Relaxed point defects in Y3Pd5 (Cmcm)

Each is one defect in a periodic cell, named by the atoms that it adds and removes. Nearby atoms may have rearranged, and its site needn't be the most stable one. Unless it was free, the lattice is the bulk crystal's, which may come from another functional.

One interstitial H atom (HPd10Y6), relaxed in r2SCAN with the lattice free:
17
Lattice="9.124 0.0427 0.0001 -13.6694 3.4991 -0.0002 -0.0001 0.0002 9.7642" pbc="T T T"
Y -10.908 3.468 0.029
Y -7.225 3.507 0.003
Pd -4.53 2.176 0.43
Pd 4.592 0.131 2.401
Y 0.043 0.823 2.401
Pd -2.51 1.933 2.401
Pd -6.55 1.967 2.401
Pd -4.53 2.176 4.371
Y -10.908 3.468 4.773
Y -7.225 3.507 4.799
Pd 0.065 1.279 5.288
H 6.532 0.052 7.283
Pd 2.106 1.269 7.283
Pd -1.929 1.643 7.283
Y -4.557 2.642 7.283
Pd -8.968 3.297 7.283
Pd 0.065 1.279 9.278
